Relaxed structures: P4mm PbTiO3(210) on C2/c Li3TaO4(001)

2 cells of PbTiO3(210) on 2 of Li3TaO4(001), with [001] along [100]; the film is strained by +2.0% and −2.9% in the plane and +0.7% along its normal. The learned potential PET-MAD placed the film on the substrate, for up to three pairs of terminations. DFT then relaxed up to 6 Å on each side of the interface, with the rest of the substrate held and the rest of the film rigid, and the same atoms of each slab alone.

The strained slab of P4mm PbTiO3(210) alone (66 O, 22 Pb and 22 Ti atoms), relaxed in r2SCAN+rVV10:
110
Lattice="5.9516 5.9714 0 -5.9912 5.9714 0 0 0 32" pbc="T T F"
O 1.095 4.734 6.602
O 3.844 7.775 6.719
Pb -3.752 6.792 7.037
Pb -0.509 9.71 7.038
O 0.52 2.234 7.724
Pb -0.832 4.515 7.748
O -0.942 6.839 7.691
O 1.843 9.717 7.708
Ti -0.954 1.129 7.848
O 3.69 5.268 7.791
Ti 2.206 4.214 7.857
Pb 2.023 7.516 8.078
O 0.239 11.586 8.112
O -2.862 8.56 8.175
O -3.216 6.032 9.204
Ti -4.405 4.642 9.313
Ti -1.451 7.573 9.256
O -0.346 9.062 9.258
O 1.255 4.489 9.412
O 4.249 7.433 9.485
O -0.568 6.326 10.35
O 2.408 9.269 10.309
Pb 1.252 2.121 10.378
Pb 4.242 5.031 10.429
O -2.43 8.11 11.104
O 0.574 11.111 11.053
Ti -2.107 2.385 11.173
O -0.829 3.592 11.186
Ti 0.848 5.37 11.159
O 2.123 6.583 11.195
O 1.79 3.885 12.039
Pb -2.302 5.78 11.98
Pb 0.678 8.72 11.976
O 4.77 6.867 12.061
O 0.021 5.675 12.892
Ti -5.736 5.946 12.893
O -4.438 7.16 12.89
O 2.997 8.661 12.892
Ti -2.76 8.931 12.893
O -1.462 10.146 12.89
Pb 0.034 3.372 13.768
Pb 3.01 6.357 13.768
O -1.799 7.451 13.759
O 1.177 10.437 13.759
O 2.418 3.287 14.646
Ti -3.339 3.557 14.647
O -2.042 4.772 14.644
O 5.393 6.272 14.646
Ti -0.363 6.543 14.647
O 0.934 7.758 14.644
O 0.597 5.063 15.513
Pb -3.56 6.954 15.522
O 3.573 8.048 15.513
Pb -0.584 9.94 15.522
Ti -0.943 1.169 16.401
O 0.355 2.383 16.398
Ti 2.033 4.154 16.401
O 3.331 5.369 16.398
O -1.177 6.87 16.4
O 1.799 9.855 16.4
Pb -1.164 4.566 17.276
Pb 1.812 7.551 17.276
O -2.997 8.645 17.267
O -0.021 11.631 17.267
O 1.219 4.481 18.154
Ti -4.537 4.752 18.155
O -3.24 5.966 18.152
O 4.195 7.467 18.154
Ti -1.562 7.737 18.155
O -0.264 8.952 18.152
Pb 1.233 2.177 19.03
Pb 4.208 5.163 19.03
O -0.601 6.257 19.021
O 2.375 9.243 19.021
Ti -2.141 2.363 19.909
O -0.843 3.578 19.906
Ti 0.835 5.349 19.909
O 2.132 6.563 19.906
O -2.375 8.064 19.908
O 0.601 11.049 19.908
O 1.767 3.849 20.805
Pb -2.339 5.742 20.82
O 4.742 6.835 20.805
Pb 0.636 8.728 20.82
O 0.023 5.663 21.637
Ti -5.703 5.91 21.64
O 2.999 8.649 21.637
Ti -2.727 8.895 21.64
O -4.484 7.18 21.686
O -1.509 10.166 21.686
Pb -0.061 3.439 22.421
Pb 2.915 6.424 22.421
O -1.829 7.442 22.442
O 1.147 10.428 22.442
O -2.112 4.914 23.354
O 0.864 7.9 23.354
O 2.477 3.286 23.504
O 5.453 6.272 23.504
Ti -3.386 3.634 23.552
Ti -0.41 6.619 23.552
O 0.642 5.169 24.296
O 3.618 8.154 24.296
Pb -3.432 6.697 24.368
Pb -0.456 9.683 24.368
Ti -1.029 1.204 24.954
O -4.24 4.226 24.996
Ti 1.947 4.19 24.954
O -1.264 7.212 24.996
O 0.314 2.272 25.389
O 3.289 5.258 25.389
